Relaxed point defects in MgAg12Zn6 (R-3)

Each is one defect in a periodic cell, named by the atoms that it adds and removes. Nearby atoms may have rearranged, and its site needn't be the most stable one. Unless it was free, the lattice is the bulk crystal's, which may come from another functional.

One Mg vacancy (Ag48Mg3Zn24), relaxed in r2SCAN:
75
Lattice="6.2 -3.5796 -9.2861 0 7.1592 -9.2861 0 0 27.8584" pbc="T T T"
Ag 5.282 2.183 -13.985
Ag 5.821 0.696 -11.656
Zn 4.27 0.926 -9.356
Ag 4.532 3.687 -9.28
Ag 2.289 5.418 -9.273
Zn 4.879 -0.592 -7.05
Ag 2.674 1.115 -6.98
Ag 5.272 2.19 -6.995
Ag 0.727 5.684 -6.999
Zn 2.941 3.953 -6.91
Ag 5.449 -2.086 -4.699
Zn 3.244 -0.328 -4.701
Ag 5.796 0.711 -4.67
Ag 3.514 2.495 -4.617
Zn 1.338 4.186 -4.585
Ag 3.893 -1.81 -2.37
Zn 4.248 0.944 -2.377
Ag 1.641 -0.108 -2.287
Ag 4.533 3.688 -2.291
Ag 2.303 5.401 -2.306
Zn 1.927 2.638 -2.236
Zn 4.867 -0.581 -0.07
Ag 2.652 1.111 -0.013
Ag 5.272 2.189 -0.006
Ag 0.363 2.853 0.013
Ag 0.741 5.66 0.006
Zn 2.937 3.925 0.07
Zn 3.248 -0.35 2.236
Ag 5.461 -2.082 2.291
Ag 5.829 0.706 2.306
Ag 0.914 1.367 2.287
Ag 3.514 2.466 2.37
Zn 1.306 4.151 2.377
Ag 3.918 -1.796 4.617
Ag 1.668 -0.097 4.587
Zn 4.294 0.934 4.585
Zn 1.906 2.645 4.701
Ag 4.532 3.676 4.699
Ag 2.282 5.375 4.67
Zn 4.894 -0.571 6.91
Mg 0 0 6.935
Ag 2.686 1.113 6.916
Ag 5.286 2.212 6.999
Ag 0.371 2.873 6.98
Ag 0.739 5.661 6.995
Zn 2.952 3.929 7.05
Zn 3.263 -0.345 9.216
Ag 5.459 -2.081 9.28
Ag 5.837 0.727 9.273
Ag 0.928 1.391 9.292
Ag 3.548 2.468 9.299
Zn 1.333 4.161 9.356
Zn 4.274 0.942 11.522
Ag 3.897 -1.821 11.592
Ag 1.667 -0.109 11.577
Ag 4.559 3.687 11.573
Zn 1.952 2.636 11.663
Ag 2.307 5.389 11.656
Zn 4.862 -0.606 13.871
Mg 0 0 13.929
Ag 2.686 1.084 13.903
Ag 0.404 2.868 13.956
Zn 2.956 3.908 13.987
Ag 0.751 5.666 13.985
Zn 3.259 -0.373 16.196
Ag 5.473 -2.105 16.285
Ag 0.928 1.389 16.281
Ag 3.526 2.464 16.266
Zn 1.321 4.172 16.336
Ag 3.911 -1.839 18.56
Ag 1.668 -0.108 18.566
Zn 1.93 2.653 18.642
Mg 0 0 20.923
Ag 0.379 2.883 20.943
Ag 0.918 1.397 23.271
